Relaxed structures from a DFT study of randomly placed Si vacancies in Mo3Si (Pm-3n); 6.2 per 100 lattice sites, or 25% of the Si sites

They can include metastable forms, forms that only their symmetry keeps from distorting, and reference structures, such as a clean host or a free molecule. Many lattices were held, and may come from another functional. Learned potentials proposed many of the starting structures, and made any amorphous part.

A periodic cell (144 Mo and 36 Si atoms), relaxed in PBEsol with the lattice free:
180
Lattice="-0.0008 -9.6413 -9.6334 0.0032 -9.6426 9.6347 -14.4291 0.0018 -0.0031" pbc="T T T"
Si -0.011 -9.64 -9.615
Si -12.058 -12.05 -7.193
Si -7.167 -12.029 -7.225
Mo -13.252 -9.636 -7.221
Mo -10.823 -9.644 -7.222
Mo -8.397 -9.614 -7.221
Mo -6 -9.595 -7.217
Mo -3.571 -9.646 -7.22
Mo -1.253 -9.639 -7.218
Si -12.022 -7.229 -7.189
Mo -4.779 -12.079 -6.017
Mo -9.609 -12.046 -6.014
Mo -0.045 -12.048 -6.006
Mo -9.579 -7.204 -6.016
Mo -4.81 -7.235 -6.049
Mo -0.038 -7.236 -6.023
Mo -7.25 -6.026 -4.852
Si -0.04 -14.439 -4.816
Mo -7.185 -13.268 -4.813
Mo -12.017 -13.242 -4.782
Mo -2.451 -13.229 -4.807
Mo -12.021 -10.857 -4.782
Mo -2.405 -10.893 -4.814
Mo -7.217 -10.847 -4.813
Si -4.794 -9.675 -4.788
Si -0.008 -9.65 -4.773
Si -9.623 -9.606 -4.808
Mo -12.034 -8.417 -4.786
Mo -7.205 -8.415 -4.842
Mo -2.407 -8.447 -4.849
Mo -11.989 -6.027 -4.785
Mo -2.405 -6.048 -4.843
Si -14.399 -4.831 -4.823
Si -4.841 -4.838 -4.794
Mo -14.427 -12.055 -3.569
Mo -9.653 -12.054 -3.596
Mo -4.775 -12.086 -3.604
Mo -14.4 -7.227 -3.607
Mo -9.665 -7.198 -3.621
Mo -4.806 -7.238 -3.609
Si -7.206 -16.868 -2.388
Si -12.022 -16.838 -2.414
Si -2.41 -16.833 -2.386
Mo -8.413 -14.46 -2.404
Mo -5.989 -14.462 -2.436
Mo -13.223 -14.43 -2.414
Mo -10.832 -14.422 -2.412
Mo -3.601 -14.424 -2.433
Mo -1.221 -14.426 -2.397
Si -7.201 -12.045 -2.409
Mo -3.599 -9.673 -2.37
Mo -1.195 -9.687 -2.374
Mo -13.208 -9.634 -2.375
Mo -10.863 -9.647 -2.409
Mo -8.432 -9.645 -2.408
Mo -5.997 -9.637 -2.385
Si -2.38 -7.283 -2.426
Si -7.236 -7.235 -2.437
Mo -10.818 -4.863 -2.443
Mo -13.211 -4.845 -2.403
Mo -8.428 -4.824 -2.449
Mo -6.008 -4.826 -2.37
Mo -3.618 -4.833 -2.385
Mo -1.204 -4.824 -2.418
Si -12.017 -2.443 -2.421
Si -7.216 -2.416 -2.415
Si -2.41 -2.419 -2.379
Mo -9.618 -16.862 -1.195
Mo -4.804 -16.879 -1.186
Mo 0.001 -16.871 -1.187
Mo -9.645 -12.052 -1.213
Mo -14.423 -12.009 -1.24
Mo -4.782 -12.005 -1.214
Mo -14.398 -7.259 -1.215
Mo -9.638 -7.235 -1.228
Mo -4.81 -7.23 -1.177
Mo -14.423 -2.414 -1.19
Mo -9.622 -2.413 -1.229
Mo -4.812 -2.441 -1.18
Mo -12.022 -18.072 0.003
Mo -7.21 -18.065 0.035
Mo -2.403 -18.069 0.027
Mo -12.025 -15.651 0.009
Mo -7.207 -15.679 0.037
Mo -2.401 -15.667 0.048
Si -9.615 -14.456 0.03
Si -4.799 -14.434 -0.027
Si -0.005 -14.422 -0.003
Mo -7.213 -13.255 -0.008
Mo -12.013 -13.226 -0.036
Mo -2.41 -13.234 -0.03
Mo -12.042 -10.838 -0.038
Mo -7.184 -10.828 0
Mo -2.409 -10.825 -0.042
Si -9.624 -9.642 0.014
Mo -2.396 -8.476 0.001
Mo -12.05 -8.442 -0.048
Mo -7.185 -8.447 -0.007
Mo -12.02 -6.05 -0.039
Mo -7.179 -6.016 -0.012
Mo -2.453 -6.034 -0.025
Si -0.041 -4.857 0.004
Si -9.592 -4.824 -0.032
Mo -12.028 -3.634 0.007
Mo -7.185 -3.63 -0.003
Mo -2.435 -3.628 0.026
Mo -12.026 -1.212 -0.002
Mo -7.212 -1.205 0
Mo -2.404 -1.224 0.03
Si -4.801 -0.023 0.021
Mo -9.593 -16.877 1.23
Mo -4.81 -16.864 1.247
Mo -0.027 -16.862 1.229
Mo -14.425 -12.021 1.158
Mo -9.613 -12.043 1.219
Mo -4.82 -12.028 1.178
Mo -0.009 -7.269 1.17
Mo -9.612 -7.228 1.193
Mo -4.81 -7.245 1.161
Mo -9.62 -2.411 1.202
Mo -4.775 -2.45 1.215
Mo -0.034 -2.42 1.229
Mo -13.22 -14.46 2.399
Mo -10.8 -14.463 2.438
Mo -8.412 -14.502 2.445
Mo -6.023 -14.494 2.402
Mo -3.602 -14.495 2.416
Mo -1.219 -14.494 2.414
Si -7.216 -12.078 2.41
Si -2.405 -12.073 2.363
Si -12.021 -12.048 2.377
Mo -13.231 -9.64 2.364
Mo -10.813 -9.636 2.441
Mo -8.419 -9.637 2.44
Mo -6 -9.647 2.365
Mo -3.614 -9.645 2.375
Mo -1.196 -9.64 2.373
Si -12.025 -7.235 2.368
Si -7.202 -7.227 2.399
Si -2.419 -7.196 2.394
Mo -13.244 -4.827 2.406
Mo -10.811 -4.817 2.403
Mo -8.381 -4.812 2.406
Mo -5.952 -4.818 2.413
Mo -3.632 -4.777 2.402
Mo -1.242 -4.801 2.403
Mo -4.8 -12.061 3.604
Mo -0.001 -12.058 3.593
Mo -9.619 -12.05 3.649
Mo -9.616 -7.259 3.623
Mo -4.806 -7.19 3.607
Mo -0.003 -7.222 3.599
Mo -11.991 -13.272 4.807
Mo -7.237 -13.272 4.816
Mo -2.404 -13.268 4.816
Mo -11.991 -10.838 4.812
Mo -7.238 -10.838 4.812
Mo -2.407 -10.842 4.812
Si -14.403 -9.638 4.78
Si -4.838 -9.612 4.782
Mo -11.989 -8.449 4.81
Mo -7.249 -8.442 4.813
Mo -2.403 -8.422 4.812
Mo -12.029 -6.023 4.803
Mo -7.168 -6.02 4.819
Mo -2.429 -5.991 4.819
Si -9.59 -4.841 4.813
Mo -0.002 -12.052 6.018
Mo -9.617 -12.049 5.976
Mo -4.801 -12.048 6.029
Mo -9.617 -7.257 6.012
Mo -4.806 -7.199 6.013
Mo -0.003 -7.227 6.023
Mo -13.211 -9.641 7.226
Mo -10.806 -9.637 7.191
Mo -8.433 -9.636 7.191
Mo -6.016 -9.642 7.23
Mo -3.603 -9.637 7.222
Mo -1.196 -9.641 7.22
Si -9.611 -9.64 9.619

A periodic cell (144 Mo and 36 Si atoms), relaxed in PBEsol with the lattice free:
180
Lattice="4.8102 -9.6372 4.8176 14.4318 4.8187 -0.0009 -0.0011 4.8193 14.4554" pbc="T T T"
Mo 9.572 2.391 1.211
Mo 14.427 2.41 1.175
Si 2.411 -2.401 2.367
Si 7.259 -2.405 2.403
Mo 1.21 0.009 2.404
Mo 3.635 -0.001 2.38
Mo 6.019 0.033 2.358
Mo 8.403 0.034 2.403
Mo 10.818 -0.046 2.401
Mo 13.205 -0.034 2.4
Mo 15.626 0 2.403
Si 11.988 2.377 2.384
Mo 13.216 4.813 2.402
Mo 4.819 -2.404 3.59
Mo 9.649 -2.409 3.606
Mo 14.399 -2.416 3.602
Mo 4.844 2.443 3.601
Mo 9.59 2.4 3.607
Mo 14.426 2.407 3.594
Mo 7.254 -8.437 4.774
Mo 7.233 -6.045 4.789
Mo 12.023 -6.024 4.841
Si 4.829 -4.823 4.81
Si 9.637 -4.845 4.82
Si 14.414 -4.827 4.821
Mo 2.409 -3.613 4.81
Mo 7.233 -3.614 4.816
Mo 12.018 -3.586 4.809
Mo 16.835 -3.633 4.816
Mo 12.018 -1.251 4.818
Mo 2.417 -1.196 4.815
Mo 7.217 -1.175 4.811
Mo 16.836 -1.215 4.811
Si 4.835 0.043 4.784
Si 9.616 -0.004 4.848
Si 14.417 -0.011 4.813
Mo 2.41 1.221 4.816
Mo 12.014 1.177 4.819
Mo 7.225 1.256 4.809
Mo 7.174 3.596 4.826
Mo 12.011 3.602 4.824
Si 9.56 4.803 4.843
Si 14.428 4.815 4.815
Mo 9.673 -7.266 6.016
Mo 4.816 -7.233 6.015
Mo 4.82 -2.405 6.01
Mo 9.654 -2.414 6.048
Mo 14.387 -2.414 6.038
Mo 4.852 2.443 6.02
Mo 14.424 2.405 6.016
Mo 9.587 2.408 6.051
Si 7.271 -7.225 7.188
Mo 3.614 -4.823 7.23
Mo 6.039 -4.816 7.221
Mo 8.462 -4.816 7.246
Mo 13.168 -4.822 7.226
Mo 15.598 -4.831 7.234
Si 2.408 -2.406 7.231
Si 7.272 -2.377 7.223
Si 16.804 -2.414 7.222
Mo 1.201 0.01 7.235
Mo 3.629 0.004 7.225
Mo 6.043 0.03 7.223
Mo 13.195 -0.031 7.23
Mo 15.612 0.001 7.234
Si 11.97 2.375 7.241
Mo 13.21 4.812 7.228
Mo 10.85 -4.819 7.26
Mo 8.427 0.046 7.26
Mo 10.808 -0.043 7.265
Si 2.448 2.421 7.257
Mo 8.41 4.792 7.28
Mo 10.793 4.817 7.255
Mo 4.816 -7.224 8.432
Mo 4.827 -2.4 8.426
Mo 14.393 -2.416 8.423
Mo 4.859 2.42 8.421
Mo 14.416 2.412 8.432
Mo 9.668 -2.404 8.451
Mo 9.574 2.411 8.457
Mo 14.433 7.231 8.458
Mo 7.262 -6.002 9.635
Si 4.851 -4.814 9.641
Mo 7.264 -3.616 9.634
Mo 11.99 -3.629 9.597
Mo 16.822 -3.619 9.638
Mo 2.404 -1.188 9.638
Mo 7.256 -1.186 9.639
Mo 11.977 -1.208 9.615
Mo 16.829 -1.201 9.642
Si 4.856 0.019 9.639
Si 14.377 -0.009 9.643
Mo 7.261 1.209 9.606
Mo 11.982 1.187 9.645
Mo 16.837 1.21 9.639
Mo 7.243 3.621 9.613
Mo 11.988 3.623 9.64
Si 14.393 4.826 9.647
Mo 2.414 1.226 9.67
Mo 2.426 3.613 9.669
Mo 11.975 6.018 9.678
Mo 4.821 -2.405 10.846
Mo 9.619 -2.414 10.805
Mo 14.422 -2.415 10.847
Mo 4.772 2.419 10.847
Mo 9.619 2.423 10.807
Mo 14.416 2.406 10.849
Mo 4.814 -7.228 10.853
Mo 14.432 7.221 10.886
Mo 10.833 -4.852 12.013
Mo 8.456 -4.816 12.022
Si 12.008 -2.446 12.014
Mo 3.603 0.037 12.044
Mo 6.032 0.002 12.046
Mo 8.462 0.011 12.047
Mo 10.774 -0.003 12.045
Mo 18.043 -0.002 12.048
Si 7.194 2.418 12.012
Si 16.834 2.436 12.049
Mo 8.413 4.825 12.01
Mo 10.812 4.855 12.017
Mo 15.638 4.852 12.044
Mo 6.036 -4.813 12.055
Si 7.243 -2.395 12.075
Si 16.82 -2.416 12.083
Mo 13.192 -0.006 12.056
Mo 15.618 0.002 12.05
Si 12 2.428 12.072
Mo 3.592 4.823 12.073
Mo 5.988 4.829 12.072
Mo 13.208 4.838 12.05
Mo 4.785 2.446 13.241
Mo 9.608 2.372 13.245
Mo 9.652 7.229 13.239
Mo 14.426 7.225 13.202
Mo 4.814 -2.404 13.264
Mo 9.634 -2.377 13.251
Mo 14.412 -2.435 13.273
Mo 14.423 2.406 13.269
Si 4.848 0.032 14.447
Mo 2.414 1.231 14.419
Mo 2.444 3.616 14.408
Mo 7.176 3.624 14.448
Si 0.031 4.812 14.441
Si 9.582 4.786 14.422
Mo 12.005 6.022 14.416
Mo 12.019 8.405 14.423
Si 4.82 -4.824 14.47
Si 9.655 -4.78 14.46
Mo 7.223 -3.596 14.484
Mo 12.056 -3.616 14.467
Mo 7.256 -1.201 14.498
Mo 11.982 -1.198 14.457
Mo 16.829 -1.228 14.488
Si 14.392 -0.032 14.466
Mo 7.258 1.199 14.451
Mo 11.983 1.203 14.492
Mo 16.835 1.197 14.455
Mo 12.017 3.6 14.487
Mo 16.837 3.623 14.46
Si 14.423 4.826 14.451
Mo 7.184 6.028 14.476
Mo 4.825 2.44 15.63
Mo 4.849 -2.403 15.679
Mo 9.598 -2.364 15.665
Mo 14.453 -2.447 15.67
Mo 9.653 2.38 15.656
Mo 14.398 2.402 15.684
Mo 8.434 -0.034 16.835
Mo 10.817 0.038 16.835
Mo 6.054 -4.809 16.86
Si 12.013 -2.384 16.893
Mo 3.628 0.003 16.855
Mo 6.044 -0.017 16.862
Mo 13.213 0.027 16.865
Mo 15.639 -0.04 16.862
Mo 18.05 -0.037 16.864
Si 16.839 2.378 16.86
Mo 4.846 -2.408 18.05
Mo 9.582 -2.437 18.061

A periodic cell (144 Mo and 36 Si atoms), relaxed in PBEsol with the lattice free:
180
Lattice="0.0005 -9.6349 -9.6338 -0.0006 -9.6365 9.6355 -14.4393 -4.8179 0.0012" pbc="T T T"
Si -14.4 -14.449 -9.598
Mo -9.594 -12.08 -8.428
Mo -4.842 -12.045 -8.412
Mo -10.788 -14.454 -7.228
Mo -13.227 -14.444 -7.176
Mo -8.457 -14.41 -7.227
Si -11.988 -12.061 -7.215
Si -2.421 -12.04 -7.18
Mo -6.058 -9.637 -7.216
Mo -3.622 -9.638 -7.231
Mo -1.192 -9.627 -7.197
Mo -14.437 -16.864 -5.963
Mo -14.437 -12.078 -6.004
Mo -9.585 -12.083 -6.013
Mo -4.859 -12.051 -6.024
Mo -7.246 -13.258 -4.851
Mo -12.071 -18.062 -4.813
Mo -12.027 -15.618 -4.809
Mo -7.258 -15.643 -4.767
Si -4.822 -14.447 -4.811
Mo -12.034 -13.276 -4.779
Mo -2.375 -13.248 -4.787
Mo -12.023 -10.88 -4.796
Mo -7.215 -10.863 -4.838
Mo -2.368 -10.844 -4.787
Si -14.426 -9.672 -4.819
Si -9.626 -9.677 -4.795
Si -4.788 -9.646 -4.818
Mo -2.373 -8.452 -4.825
Mo -7.224 -8.436 -4.846
Mo -2.407 -6.028 -4.809
Mo -4.846 -16.858 -3.587
Mo -9.604 -16.827 -3.613
Mo -14.399 -12.081 -3.612
Mo -9.657 -12.09 -3.612
Mo -4.775 -12.048 -3.602
Mo -0.038 -12.046 -3.632
Mo -9.629 -7.235 -3.598
Mo -4.81 -7.231 -3.623
Mo -13.24 -19.31 -2.439
Mo -10.846 -19.297 -2.403
Mo -8.431 -19.224 -2.413
Si -12.041 -16.854 -2.428
Si -2.404 -16.824 -2.406
Mo -8.432 -14.495 -2.441
Mo -6.028 -14.482 -2.408
Mo -13.234 -14.42 -2.441
Mo -10.825 -14.423 -2.442
Mo -3.599 -14.422 -2.413
Mo -1.193 -14.415 -2.447
Si -7.228 -12.08 -2.44
Mo -13.208 -9.663 -2.409
Mo -10.822 -9.675 -2.374
Mo -3.585 -9.666 -2.408
Mo -1.186 -9.676 -2.447
Mo -8.436 -9.647 -2.381
Mo -6.014 -9.643 -2.414
Si -2.376 -7.262 -2.408
Si -12.018 -7.229 -2.392
Si -7.231 -7.233 -2.427
Mo -6.034 -4.813 -2.413
Mo -3.606 -4.819 -2.401
Mo -1.185 -4.82 -2.401
Mo -14.408 -21.682 -1.218
Mo -9.608 -16.867 -1.224
Mo -4.85 -16.86 -1.213
Mo -14.405 -12.045 -1.223
Mo -9.651 -12.005 -1.218
Mo -4.785 -12.047 -1.221
Mo -0.016 -12.048 -1.239
Mo -14.434 -7.225 -1.194
Mo -9.624 -7.226 -1.17
Mo -4.817 -7.228 -1.21
Mo -11.996 -22.888 -0.026
Mo -12.033 -20.505 -0.022
Mo -7.223 -20.477 0.041
Si -14.436 -19.264 -0.032
Si -9.622 -19.298 0.007
Si -4.831 -19.262 0.009
Mo -12.026 -18.074 -0.009
Mo -2.401 -18.056 0.001
Mo -7.23 -18.035 -0.008
Mo -12.026 -15.651 -0.008
Mo -7.228 -15.695 0.004
Mo -2.402 -15.63 -0.001
Si -14.433 -14.466 -0.038
Si -4.816 -14.453 -0.006
Si -9.626 -14.431 -0.044
Mo -7.22 -13.262 -0.007
Mo -12.032 -13.224 -0.027
Mo -2.405 -13.204 0.001
Mo -2.407 -10.882 -0.001
Mo -11.997 -10.839 -0.034
Mo -7.254 -10.835 -0.006
Si -14.401 -9.637 0.03
Si -4.839 -9.643 -0.005
Mo -2.404 -8.463 0
Mo -11.999 -8.445 0.008
Mo -7.26 -8.436 0.005
Mo -11.998 -6.007 0.006
Mo -7.262 -6.003 -0.004
Mo -2.405 -6.031 0
Si -4.853 -4.817 0.009
Mo -7.256 -3.609 0.034
Mo -2.406 -3.619 0.008
Mo -2.404 -1.203 0.007
Mo -14.433 -21.671 1.21
Mo -9.591 -16.856 1.215
Mo -4.845 -16.855 1.217
Mo -9.623 -12.025 1.186
Mo -4.787 -12.045 1.212
Mo -0.024 -12.047 1.204
Mo -9.624 -7.238 1.175
Mo -4.826 -7.231 1.207
Mo 0 -7.236 1.204
Mo -0.003 -2.408 1.238
Mo -13.233 -19.281 2.408
Mo -10.806 -19.279 2.408
Mo -8.383 -19.269 2.417
Si -12.024 -16.87 2.402
Si -2.425 -16.843 2.41
Mo -13.237 -14.45 2.406
Mo -10.817 -14.451 2.407
Mo -8.406 -14.484 2.408
Mo -6.023 -14.491 2.412
Mo -3.604 -14.412 2.412
Mo -1.216 -14.424 2.412
Si -7.204 -12.067 2.404
Si -12.031 -12.035 2.409
Mo -3.603 -9.667 2.411
Mo -1.217 -9.673 2.41
Mo -10.824 -9.639 2.371
Mo -8.441 -9.64 2.378
Mo -6.026 -9.63 2.411
Si -12.026 -7.216 2.419
Si -7.242 -7.185 2.439
Si -2.408 -7.248 2.409
Mo -6.055 -4.795 2.416
Mo -3.619 -4.819 2.409
Mo -1.197 -4.822 2.435
Mo -13.242 -9.636 2.457
Mo -9.592 -16.867 3.602
Mo -4.844 -16.866 3.593
Mo -9.625 -12.045 3.614
Mo -4.785 -12.041 3.599
Mo -0.031 -12.047 3.589
Mo -9.633 -7.189 3.616
Mo -4.818 -7.218 3.627
Mo -0.001 -7.196 3.63
Mo -12.027 -18.083 4.816
Mo -12.033 -15.652 4.816
Mo -7.226 -15.675 4.788
Si -9.629 -14.455 4.848
Si -4.814 -14.455 4.817
Si -14.434 -14.423 4.818
Mo -7.226 -13.252 4.83
Mo -12.028 -13.224 4.843
Mo -2.396 -13.241 4.79
Mo -7.234 -10.823 4.817
Mo -2.4 -10.849 4.789
Si -9.664 -9.595 4.795
Si -4.816 -9.63 4.821
Mo -7.228 -8.407 4.841
Mo -2.41 -8.425 4.829
Mo -2.381 -6.001 4.813
Mo -12.065 -10.832 4.853
Mo -14.424 -16.864 6.013
Mo -14.406 -12.007 6.03
Mo -9.657 -12.027 6.041
Mo -4.824 -12.044 6.021
Mo -13.213 -14.427 7.226
Si -2.399 -12.044 7.205
Mo -6.041 -9.605 7.222
Mo -3.614 -9.633 7.235
Mo -1.191 -9.631 7.233
Mo -10.829 -14.418 7.262
Mo -8.449 -14.448 7.261
Si -7.26 -12.011 7.267
Mo -9.673 -12.068 8.437
Mo -4.814 -12.043 8.439
